Relaxed structures from a DFT study of cyclo[C(CCH)CCHCHCHCH] adsorbed on Mo(110) precovered with 10.7 O per nm²

They can include metastable forms and reference structures, such as a clean host or a free molecule. Learned potentials proposed many of the starting structures, and made any amorphous part.

A slab (C8H5Mo64O12), relaxed in rev-vdW-DF2 with the first 32 atoms held:
89
Lattice="10.9074 0 0 -3.6358 10.2836 0 0 0 25" pbc="T T F"
Mo 0 0 6
Mo 2.727 0 6
Mo 5.454 0 6
Mo 8.181 0 6
Mo -0.909 2.571 6
Mo 1.818 2.571 6
Mo 4.545 2.571 6
Mo 7.272 2.571 6
Mo -1.818 5.142 6
Mo 0.909 5.142 6
Mo 3.636 5.142 6
Mo 6.363 5.142 6
Mo -2.727 7.713 6
Mo 0 7.713 6
Mo 2.727 7.713 6
Mo 5.454 7.713 6
Mo 0.909 1.285 8.226
Mo 3.636 1.285 8.226
Mo 6.363 1.285 8.226
Mo 9.089 1.285 8.226
Mo 0 3.856 8.226
Mo 2.727 3.856 8.226
Mo 5.454 3.856 8.226
Mo 8.181 3.856 8.226
Mo -0.909 6.427 8.226
Mo 1.818 6.427 8.226
Mo 4.545 6.427 8.226
Mo 7.272 6.427 8.226
Mo -1.818 8.998 8.226
Mo 0.909 8.998 8.226
Mo 3.636 8.998 8.226
Mo 6.363 8.998 8.226
Mo -0.87 2.543 10.427
Mo 7.298 2.555 10.447
Mo -1.795 5.125 10.444
Mo 1.831 2.564 10.473
Mo 4.55 2.555 10.453
Mo 0.931 5.118 10.475
Mo 3.679 5.119 10.499
Mo 6.4 5.116 10.453
Mo -2.71 7.713 10.454
Mo 0.012 7.706 10.477
Mo 2.765 7.685 10.493
Mo 5.49 7.681 10.499
Mo -3.626 10.275 10.475
Mo -0.903 10.279 10.477
Mo 1.829 10.274 10.476
Mo 4.575 10.27 10.476
Mo 6.383 1.143 12.642
Mo 8.308 3.77 12.569
Mo -0.768 6.456 12.64
Mo 3.686 1.231 12.718
Mo 9.075 1.24 12.718
Mo 0.925 1.274 12.719
Mo 5.58 3.719 12.705
Mo 2.828 3.797 12.719
Mo 0.048 3.887 12.706
Mo 1.945 6.386 12.724
Mo 7.442 6.356 12.707
Mo 0.995 8.938 12.729
Mo 3.719 8.895 12.724
Mo 6.453 8.926 12.72
Mo -1.75 8.97 12.72
Mo 4.737 6.292 12.786
O 2.259 0.332 13.893
O 5.009 0.306 13.902
O 7.685 0.303 13.884
O 10.417 0.313 13.875
O 1.361 2.931 13.872
O 4.164 2.869 13.904
O 0.457 5.505 13.88
O 3.243 5.451 13.903
O -0.437 8.03 13.902
O 2.311 8.008 13.918
O 5.032 7.981 13.903
O 7.773 7.974 13.905
C 7.167 4.565 14.173
C 6.031 5.373 14.259
C 9.104 3.172 14.658
C 8.037 3.976 15.193
H 5.617 5.661 15.238
H -0.106 1.967 15.322
C 9.969 2.6 15.61
C 7.874 4.195 16.561
H 7.054 4.825 16.912
C 9.796 2.813 16.98
C 8.76 3.607 17.462
H -0.411 2.344 17.673
H 8.639 3.769 18.534

A slab (C8H5Mo64O12), relaxed in rev-vdW-DF2 with the first 32 atoms held:
89
Lattice="10.9074 0 0 -3.6358 10.2836 0 0 0 25" pbc="T T F"
Mo 0 0 6
Mo 2.727 0 6
Mo 5.454 0 6
Mo 8.181 0 6
Mo -0.909 2.571 6
Mo 1.818 2.571 6
Mo 4.545 2.571 6
Mo 7.272 2.571 6
Mo -1.818 5.142 6
Mo 0.909 5.142 6
Mo 3.636 5.142 6
Mo 6.363 5.142 6
Mo -2.727 7.713 6
Mo 0 7.713 6
Mo 2.727 7.713 6
Mo 5.454 7.713 6
Mo 0.909 1.285 8.226
Mo 3.636 1.285 8.226
Mo 6.363 1.285 8.226
Mo 9.089 1.285 8.226
Mo 0 3.856 8.226
Mo 2.727 3.856 8.226
Mo 5.454 3.856 8.226
Mo 8.181 3.856 8.226
Mo -0.909 6.427 8.226
Mo 1.818 6.427 8.226
Mo 4.545 6.427 8.226
Mo 7.272 6.427 8.226
Mo -1.818 8.998 8.226
Mo 0.909 8.998 8.226
Mo 3.636 8.998 8.226
Mo 6.363 8.998 8.226
Mo -0.836 2.561 10.408
Mo 1.88 2.563 10.436
Mo 4.589 2.556 10.416
Mo 6.374 5.137 10.421
Mo 9.087 5.145 10.41
Mo -3.586 10.268 10.446
Mo 8.219 0.032 10.493
Mo 7.32 2.569 10.452
Mo 0.905 5.123 10.465
Mo 3.646 5.126 10.473
Mo -0.043 7.713 10.52
Mo 2.705 7.71 10.517
Mo 5.426 7.72 10.512
Mo 8.146 7.743 10.47
Mo -0.876 10.261 10.485
Mo 1.829 10.256 10.488
Mo 8.296 3.809 12.546
Mo 4.016 1.345 12.63
Mo 9.44 1.308 12.62
Mo 1.199 1.366 12.64
Mo 0.079 3.861 12.632
Mo -0.981 6.377 12.618
Mo 2.827 3.812 12.726
Mo 5.524 3.753 12.669
Mo 4.506 6.23 12.747
Mo 1.757 6.323 12.69
Mo 7.233 6.306 12.661
Mo 6.793 1.365 12.793
Mo 3.082 8.91 12.919
Mo 5.877 8.88 12.882
Mo -2.336 8.987 12.904
Mo 0.393 9.007 12.988
O 4.478 10.214 13.573
O 2.629 0.127 13.704
O 10.801 0.077 13.686
O 5.392 0.104 13.75
O 1.383 2.948 13.897
O 4.185 2.906 13.937
O 3.05 5.446 13.937
O 0.267 5.456 13.854
O 4.493 7.847 13.938
O -1.011 7.882 13.932
O 7.254 7.853 13.932
O 1.738 7.894 13.975
C 7.004 4.558 14.066
C 5.878 5.377 14.211
C 8 2.388 14.547
C 7.907 3.79 14.896
H 5.486 5.597 15.214
H 8.955 0.576 15.335
C 8.908 1.66 15.389
C 8.717 4.405 15.88
H 8.62 5.482 16.043
C 9.683 2.269 16.372
C 9.614 3.648 16.607
H -0.558 1.647 16.972
H -0.659 4.115 17.361

A slab (C8H5Mo64O12), relaxed in rev-vdW-DF2 with the first 32 atoms held:
89
Lattice="10.9074 0 0 -3.6358 10.2836 0 0 0 25" pbc="T T F"
Mo 0 0 6
Mo 2.727 0 6
Mo 5.454 0 6
Mo 8.181 0 6
Mo -0.909 2.571 6
Mo 1.818 2.571 6
Mo 4.545 2.571 6
Mo 7.272 2.571 6
Mo -1.818 5.142 6
Mo 0.909 5.142 6
Mo 3.636 5.142 6
Mo 6.363 5.142 6
Mo -2.727 7.713 6
Mo 0 7.713 6
Mo 2.727 7.713 6
Mo 5.454 7.713 6
Mo 0.909 1.285 8.226
Mo 3.636 1.285 8.226
Mo 6.363 1.285 8.226
Mo 9.089 1.285 8.226
Mo 0 3.856 8.226
Mo 2.727 3.856 8.226
Mo 5.454 3.856 8.226
Mo 8.181 3.856 8.226
Mo -0.909 6.427 8.226
Mo 1.818 6.427 8.226
Mo 4.545 6.427 8.226
Mo 7.272 6.427 8.226
Mo -1.818 8.998 8.226
Mo 0.909 8.998 8.226
Mo 3.636 8.998 8.226
Mo 6.363 8.998 8.226
Mo 1.842 2.55 10.438
Mo 4.527 2.552 10.44
Mo 0.913 5.134 10.447
Mo 0.008 7.733 10.449
Mo 2.72 -0.001 10.476
Mo 5.466 0.005 10.468
Mo -0.887 2.556 10.467
Mo 7.293 2.559 10.457
Mo -1.813 5.145 10.451
Mo 3.678 5.115 10.476
Mo 6.402 5.101 10.47
Mo -2.694 7.69 10.49
Mo 2.758 7.687 10.477
Mo 5.493 7.674 10.501
Mo -3.631 10.27 10.487
Mo 4.573 10.266 10.476
Mo 0.072 3.84 12.541
Mo 1.937 6.454 12.613
Mo 6.364 1.157 12.654
Mo 0.886 1.267 12.729
Mo 3.653 1.256 12.707
Mo 5.521 3.707 12.676
Mo 8.275 3.741 12.716
Mo 2.735 3.854 12.723
Mo 7.377 6.338 12.739
Mo 3.727 8.928 12.71
Mo 6.462 8.906 12.729
Mo -1.736 8.979 12.723
Mo 1.002 8.99 12.704
Mo 9.022 1.273 12.794
Mo 4.743 6.316 12.783
Mo -0.686 6.49 12.759
O -1.148 4.907 13.77
O 2.231 0.344 13.897
O 4.983 0.347 13.902
O 7.627 0.254 13.913
O 10.399 0.279 13.877
O 4.086 2.906 13.882
O 1.264 2.958 13.872
O 3.173 5.51 13.855
O 7.799 7.943 13.91
O 2.297 8.018 13.871
O 5.024 8.001 13.905
O -0.384 8.05 13.927
C 6.957 4.379 14.251
C 5.948 5.338 14.285
C 8.666 2.725 14.821
H 5.473 5.617 15.239
C 7.719 3.694 15.29
H 10.314 1.483 15.524
C 9.553 2.215 15.783
C 7.68 4.11 16.63
H 6.971 4.886 16.926
C 9.473 2.596 17.124
C 8.539 3.538 17.556
H -0.739 2.149 17.836
H 8.493 3.831 18.605

A slab (C8H5Mo64O12), relaxed in rev-vdW-DF2 with the first 32 atoms held:
89
Lattice="10.9074 0 0 -3.6358 10.2836 0 0 0 25" pbc="T T F"
Mo 0 0 6
Mo 2.727 0 6
Mo 5.454 0 6
Mo 8.181 0 6
Mo -0.909 2.571 6
Mo 1.818 2.571 6
Mo 4.545 2.571 6
Mo 7.272 2.571 6
Mo -1.818 5.142 6
Mo 0.909 5.142 6
Mo 3.636 5.142 6
Mo 6.363 5.142 6
Mo -2.727 7.713 6
Mo 0 7.713 6
Mo 2.727 7.713 6
Mo 5.454 7.713 6
Mo 0.909 1.285 8.226
Mo 3.636 1.285 8.226
Mo 6.363 1.285 8.226
Mo 9.089 1.285 8.226
Mo 0 3.856 8.226
Mo 2.727 3.856 8.226
Mo 5.454 3.856 8.226
Mo 8.181 3.856 8.226
Mo -0.909 6.427 8.226
Mo 1.818 6.427 8.226
Mo 4.545 6.427 8.226
Mo 7.272 6.427 8.226
Mo -1.818 8.998 8.226
Mo 0.909 8.998 8.226
Mo 3.636 8.998 8.226
Mo 6.363 8.998 8.226
Mo -0.878 2.548 10.434
Mo -1.787 5.115 10.449
Mo 6.407 5.153 10.415
Mo -2.714 7.727 10.431
Mo 5.453 0.007 10.523
Mo 8.182 0.004 10.465
Mo 4.577 2.543 10.464
Mo 1.843 2.552 10.482
Mo 7.275 2.57 10.454
Mo 0.958 5.096 10.485
Mo 3.686 5.116 10.5
Mo 0.012 7.679 10.467
Mo 2.75 7.694 10.494
Mo 5.479 7.692 10.488
Mo -0.919 10.272 10.467
Mo 7.272 10.278 10.466
Mo 9.006 1.224 12.631
Mo 8.335 3.791 12.608
Mo 5.738 3.998 12.627
Mo -0.764 6.424 12.643
Mo 3.523 1.03 12.708
Mo 0.846 1.263 12.734
Mo 2.943 3.717 12.689
Mo 0.053 3.869 12.746
Mo 1.959 6.328 12.726
Mo 7.454 6.424 12.682
Mo -1.803 8.91 12.705
Mo 0.943 8.875 12.737
Mo 3.66 8.918 12.68
Mo 6.402 8.946 12.719
Mo 4.708 6.373 12.797
Mo 6.119 1.398 12.917
O 4.621 2.618 13.674
O 7.529 0.385 13.786
O 1.425 2.904 13.848
O 2.119 0.266 13.935
O 10.309 0.339 13.866
O 3.271 5.385 13.886
O 0.496 5.494 13.89
O -0.491 7.975 13.909
O 2.276 7.97 13.902
O 7.715 8.016 13.929
O 4.982 8.06 13.912
O 4.832 0.158 13.967
C 7.253 4.743 14.199
C 6.092 5.514 14.282
C 9.239 3.397 14.678
C 8.085 4.077 15.202
H -0.001 2.147 15.334
H 5.713 5.863 15.254
C -0.904 2.679 15.618
C 7.71 3.986 16.547
H 6.798 4.483 16.884
C 9.652 2.634 16.968
C 8.507 3.275 17.437
H -0.619 2.074 17.656
H 8.236 3.221 18.492

A slab (Mo64O12), relaxed in rev-vdW-DF2 with the first 32 atoms held:
76
Lattice="10.9074 0 0 -3.6358 10.2836 0 0 0 25" pbc="T T F"
Mo 0 0 6
Mo 2.727 0 6
Mo 5.454 0 6
Mo 8.181 0 6
Mo -0.909 2.571 6
Mo 1.818 2.571 6
Mo 4.545 2.571 6
Mo 7.272 2.571 6
Mo -1.818 5.142 6
Mo 0.909 5.142 6
Mo 3.636 5.142 6
Mo 6.363 5.142 6
Mo -2.727 7.713 6
Mo 0 7.713 6
Mo 2.727 7.713 6
Mo 5.454 7.713 6
Mo 0.909 1.285 8.226
Mo 3.636 1.285 8.226
Mo 6.363 1.285 8.226
Mo 9.089 1.285 8.226
Mo 0 3.856 8.226
Mo 2.727 3.856 8.226
Mo 5.454 3.856 8.226
Mo 8.181 3.856 8.226
Mo -0.909 6.427 8.226
Mo 1.818 6.427 8.226
Mo 4.545 6.427 8.226
Mo 7.272 6.427 8.226
Mo -1.818 8.998 8.226
Mo 0.909 8.998 8.226
Mo 3.636 8.998 8.226
Mo 6.363 8.998 8.226
Mo -0.873 2.546 10.428
Mo 7.3 2.565 10.442
Mo -1.803 5.117 10.442
Mo 6.394 5.12 10.433
Mo 1.834 2.557 10.477
Mo 4.564 2.567 10.469
Mo 0.925 5.114 10.485
Mo 3.675 5.115 10.485
Mo -2.717 7.696 10.469
Mo 0.014 7.7 10.481
Mo 2.762 7.688 10.497
Mo 5.492 7.685 10.485
Mo -3.617 10.274 10.477
Mo -0.903 10.279 10.484
Mo 1.834 10.275 10.481
Mo 4.577 10.278 10.485
Mo 8.229 3.822 12.55
Mo 3.67 1.206 12.726
Mo 6.386 1.166 12.651
Mo 9.071 1.254 12.684
Mo 5.573 3.732 12.666
Mo 2.816 3.781 12.726
Mo 0.023 3.885 12.684
Mo 4.731 6.295 12.722
Mo -0.789 6.445 12.651
Mo 1.963 6.377 12.723
Mo 7.429 6.356 12.666
Mo 1.004 8.931 12.744
Mo 3.732 8.879 12.723
Mo 6.463 8.939 12.726
Mo -1.731 8.992 12.726
Mo 0.891 1.298 12.759
O 2.241 0.343 13.92
O 5.017 0.296 13.896
O 7.697 0.298 13.863
O 10.377 0.343 13.886
O 4.217 2.882 13.871
O 1.318 2.957 13.886
O 3.312 5.428 13.88
O 0.467 5.498 13.863
O 5.076 7.923 13.88
O 7.779 7.918 13.871
O -0.425 8.025 13.896
O 2.324 7.998 13.926
